Relaxed structures: Pnma TaVO5(100) on P42/mnm SnO2(101)

2 cells of TaVO5(100) on 3 of SnO2(101), with [010] along [10-1]; the film is strained by +3.5% and +2.5% in the plane and −2.6% along its normal. The learned potential PET-MAD placed the film on the substrate, for up to three pairs of terminations. DFT then relaxed up to 6 Å on each side of the interface, with the rest of the substrate held and the rest of the film rigid, and the same atoms of each slab alone.

The interface (164 O, 42 Sn, 16 Ta and 16 V atoms), relaxed in r2SCAN+rVV10:
238
Lattice="0 5.7317 0 -14.2559 0 0 0 0 56" pbc="T T F"
O -13.379 0.989 7.486
O -8.627 0.989 7.486
O -3.876 0.989 7.486
O -12.761 3.851 7.484
O -8.009 3.851 7.484
O -3.257 3.851 7.484
Sn -12.061 2.227 8.358
Sn -7.309 2.227 8.358
Sn -2.557 2.227 8.358
Sn -14.074 5.092 8.358
Sn -9.322 5.092 8.358
Sn -4.57 5.092 8.358
O -10.97 0.513 9.056
O -6.218 0.513 9.056
O -1.466 0.513 9.056
O -10.415 3.379 9.059
O -5.663 3.379 9.059
O -0.911 3.379 9.059
O -12.801 2.027 10.239
O -8.049 2.027 10.239
O -3.297 2.027 10.239
O -13.335 4.892 10.24
O -8.584 4.892 10.24
O -3.832 4.892 10.24
Sn -11.848 0.357 10.965
Sn -7.097 0.357 10.965
Sn -2.345 0.357 10.965
Sn -9.536 3.222 10.966
Sn -4.784 3.222 10.966
Sn -0.032 3.222 10.966
O -10.431 1.568 11.786
O -5.679 1.568 11.786
O -0.927 1.568 11.786
O -10.956 4.433 11.784
O -6.204 4.433 11.784
O -1.452 4.433 11.784
O -12.803 0.232 12.813
O -8.052 0.232 12.813
O -3.299 0.232 12.813
O -13.332 3.098 12.813
O -8.58 3.098 12.813
O -3.828 3.098 12.813
Sn -9.504 1.436 13.626
Sn -4.752 1.436 13.626
Sn 0 1.436 13.626
Sn -11.88 4.302 13.626
Sn -7.128 4.302 13.626
Sn -2.376 4.302 13.626
O -10.956 2.64 14.438
O -6.204 2.64 14.438
O -1.452 2.64 14.438
O -10.427 5.506 14.438
O -5.676 5.506 14.438
O -0.923 5.506 14.438
O -13.332 1.306 15.47
O -8.58 1.306 15.47
O -3.828 1.306 15.47
O -12.803 4.172 15.47
O -8.052 4.172 15.47
O -3.299 4.172 15.47
Sn -11.88 2.51 16.283
Sn -7.128 2.51 16.283
Sn -2.376 2.51 16.283
Sn -9.504 5.376 16.283
Sn -4.752 5.376 16.283
Sn 0 5.376 16.283
O -10.956 0.848 17.095
O -6.204 0.848 17.095
O -1.452 0.848 17.095
O -10.427 3.714 17.095
O -5.676 3.714 17.095
O -0.923 3.714 17.095
O -12.803 2.38 18.128
O -8.052 2.38 18.128
O -3.299 2.38 18.128
O -13.332 5.246 18.128
O -8.58 5.246 18.128
O -3.828 5.246 18.128
Sn -11.88 0.718 18.94
Sn -7.128 0.718 18.94
Sn -2.376 0.718 18.94
Sn -9.504 3.584 18.94
Sn -4.752 3.584 18.94
Sn 0 3.584 18.94
O -10.427 1.922 19.752
O -5.676 1.922 19.752
O -0.923 1.922 19.752
O -10.956 4.788 19.752
O -6.204 4.788 19.752
O -1.452 4.788 19.752
O -8.539 3.406 20.745
O -8.055 0.539 20.757
O -12.826 0.598 20.773
O -3.323 0.594 20.784
O -13.32 3.448 20.752
O -3.81 3.426 20.79
Sn -11.881 4.664 21.546
Sn -14.237 1.832 21.578
Sn -9.459 1.761 21.584
Sn -4.772 1.787 21.643
Sn -7.145 4.628 21.609
Sn -2.431 4.683 21.604
O -10.471 0.137 22.341
O -10.914 3.012 22.308
O -5.702 0.105 22.443
O -0.943 0.188 22.351
O -6.164 3.032 22.468
O -1.341 3.12 22.482
O -12.867 4.469 23.319
O -8.485 1.472 23.361
O -8.2 4.356 23.378
O -3.795 1.617 23.462
O -13.283 1.683 23.494
O -3.362 4.48 23.472
Sn -11.714 2.848 24.149
Sn -14.225 5.723 24.115
Sn -2.367 2.842 24.212
Sn -9.618 5.569 24.197
Sn -7.187 2.742 24.285
Sn -4.975 5.685 24.373
O -1.415 1.143 24.925
O -10.689 1.375 24.925
O -6.057 1.399 25.136
O -10.797 4.25 25.121
O -6.276 4.303 25.352
O -0.29 4.311 25.423
O -3.566 5.576 25.821
O -8.433 2.916 26.03
O -8.71 0.052 26.098
O -2.221 2.995 26.231
V -2.598 1.046 26.526
V -9.457 1.558 26.782
Ta -7.438 4.371 27.156
O -11.213 1.548 27.258
Ta -0.603 4.034 27.328
O -1.588 0.223 27.507
O -3.909 1.731 27.474
O -6.382 0.08 27.74
O -13.78 2.554 27.693
O -6.418 2.973 27.929
O -13.47 5.366 27.852
O -8.861 1.495 28.239
Ta -12.554 1.158 28.517
O -8.872 4.318 28.475
Ta -5.394 1.498 28.604
O -1.874 3.766 28.748
O -4.133 5.579 29.314
O -11.272 3.009 29.357
O -11.213 5.709 29.397
V -10.277 4.286 29.623
O -4.343 2.85 29.744
V -3.306 4.172 29.719
O -6.389 1.295 30.249
O -13.438 1.4 30.236
O -9.813 4.281 31.305
O -2.685 4.281 31.305
V -13.851 1.419 31.92
V -6.723 1.419 31.92
O -7.631 0.018 32.268
O -0.504 0.018 32.268
O -7.591 2.826 32.255
O -0.463 2.826 32.255
O -12.366 1.456 32.811
O -5.238 1.456 32.811
Ta -8.899 4.286 33.031
Ta -1.771 4.286 33.031
O -10.002 2.845 33.674
O -2.875 2.845 33.674
O -10.008 5.712 33.679
O -2.88 5.712 33.679
Ta -11.112 1.417 34.326
Ta -3.984 1.417 34.326
O -7.645 4.244 34.545
O -0.517 4.244 34.545
O -12.418 2.871 35.104
O -5.29 2.871 35.104
O -12.385 5.683 35.088
O -5.257 5.683 35.088
V -13.288 4.281 35.436
V -6.16 4.281 35.436
O -10.197 1.417 36.047
O -3.07 1.417 36.047
O -13.755 4.28 37.098
O -6.627 4.28 37.098
V -9.72 1.408 37.708
V -2.592 1.408 37.708
O -8.856 5.726 38.035
O -1.728 5.726 38.035
O -8.809 2.804 38.054
O -1.681 2.804 38.054
O -11.202 1.383 38.603
O -4.074 1.383 38.603
Ta -7.543 4.275 38.82
Ta -0.415 4.275 38.82
O -13.563 2.845 39.463
O -6.435 2.845 39.463
O -13.57 5.713 39.467
O -6.442 5.713 39.467
Ta -12.458 1.413 40.115
Ta -5.33 1.413 40.115
O -8.803 4.312 40.33
O -1.675 4.312 40.33
O -11.195 2.882 40.884
O -4.067 2.882 40.884
O -11.155 5.692 40.89
O -4.027 5.692 40.89
V -10.285 4.281 41.224
V -3.157 4.281 41.224
O -13.38 1.412 41.836
O -6.252 1.412 41.836
O -9.848 4.268 42.901
O -2.72 4.268 42.901
V -13.956 1.397 43.432
V -6.828 1.397 43.432
O -7.685 2.784 43.773
O -0.557 2.784 43.773
O -7.671 5.728 43.755
O -0.543 5.728 43.755
O -12.353 1.405 44.246
O -5.225 1.405 44.246
Ta -8.944 4.271 44.693
Ta -1.816 4.271 44.693
O -9.944 0.01 45.362
O -2.816 0.01 45.362
O -9.954 2.807 45.361
O -2.826 2.807 45.361
Ta -11.302 1.405 45.737
Ta -4.174 1.405 45.737
O -7.526 4.272 46.011
O -0.398 4.272 46.011
O -12.209 0.025 46.733
O -5.081 0.025 46.733
O -12.211 2.783 46.734
O -5.083 2.783 46.734
V -13.173 4.271 47.004
V -6.045 4.271 47.004
O -13.616 4.27 48.512
O -6.488 4.27 48.512

The strained slab of Pnma TaVO5(100) alone (80 O, 16 Ta and 16 V atoms), relaxed in r2SCAN+rVV10:
112
Lattice="0 5.7317 0 -14.2559 0 0 0 0 38.4" pbc="T T F"
O -2.938 1.389 7.251
V -2.492 1.388 8.755
O -8.623 2.883 8.988
O -1.533 2.867 9.034
O -8.629 5.619 8.987
O -1.536 5.637 9.033
V -9.3 1.385 9.676
O -11.078 1.388 9.775
O -3.961 1.389 9.755
Ta -7.703 4.252 10.041
Ta -0.602 4.254 10.005
O -13.511 2.851 10.398
O -6.356 2.858 10.415
O -13.516 5.662 10.397
O -6.361 5.654 10.409
Ta -12.519 1.389 11.088
Ta -5.361 1.387 11.093
O -8.819 1.384 11.183
O -8.833 4.25 11.471
O -1.646 4.252 11.504
O -11.276 2.865 12.029
O -4.087 2.851 12.01
O -11.281 5.632 12.019
O -4.097 5.641 11.999
V -10.407 4.252 12.347
V -3.241 4.251 12.333
O -13.425 1.388 12.87
O -6.244 1.387 12.885
O -9.805 4.264 13.937
O -2.677 4.264 13.937
V -13.843 1.401 14.551
V -6.715 1.401 14.551
O -7.624 0.001 14.899
O -0.496 0.001 14.899
O -7.583 2.809 14.886
O -0.456 2.809 14.886
O -12.358 1.439 15.442
O -5.23 1.439 15.442
Ta -8.891 4.269 15.662
Ta -1.763 4.269 15.662
O -9.995 2.828 16.305
O -2.867 2.828 16.305
O -10 5.695 16.311
O -2.872 5.695 16.311
Ta -11.104 1.4 16.957
Ta -3.976 1.4 16.957
O -7.638 4.227 17.177
O -0.51 4.227 17.177
O -12.411 2.854 17.735
O -5.283 2.854 17.735
O -12.377 5.667 17.719
O -5.25 5.667 17.719
V -13.28 4.264 18.067
V -6.152 4.264 18.067
O -10.19 1.4 18.678
O -3.062 1.4 18.678
O -13.747 4.263 19.729
O -6.619 4.263 19.729
V -9.712 1.391 20.339
V -2.584 1.391 20.339
O -8.801 2.787 20.685
O -1.673 2.787 20.685
O -8.848 5.709 20.666
O -1.72 5.709 20.666
O -11.194 1.366 21.234
O -4.066 1.366 21.234
Ta -7.536 4.258 21.451
Ta -0.408 4.258 21.451
O -13.555 2.828 22.094
O -6.427 2.828 22.094
O -13.563 5.696 22.098
O -6.435 5.696 22.098
Ta -12.45 1.396 22.747
Ta -5.322 1.396 22.747
O -8.795 4.295 22.961
O -1.667 4.295 22.961
O -11.188 2.865 23.515
O -4.06 2.865 23.515
O -11.147 5.676 23.521
O -4.019 5.676 23.521
V -10.278 4.264 23.855
V -3.15 4.264 23.855
O -13.372 1.395 24.467
O -6.244 1.395 24.467
O -9.841 4.25 25.532
O -2.713 4.25 25.532
V -13.948 1.38 26.064
V -6.82 1.38 26.064
O -7.678 2.767 26.405
O -0.55 2.767 26.405
O -7.663 5.711 26.386
O -0.535 5.711 26.386
O -12.345 1.388 26.877
O -5.217 1.388 26.877
Ta -8.936 4.253 27.324
Ta -1.808 4.253 27.324
O -9.946 2.79 27.992
O -2.818 2.79 27.992
O -9.936 5.725 27.993
O -2.808 5.725 27.993
Ta -11.294 1.388 28.368
Ta -4.166 1.388 28.368
O -7.519 4.255 28.642
O -0.391 4.255 28.642
O -12.201 0.008 29.364
O -5.073 0.008 29.364
O -12.203 2.766 29.365
O -5.075 2.766 29.365
V -13.165 4.254 29.636
V -6.037 4.254 29.636
O -13.608 4.253 31.143
O -6.48 4.253 31.143
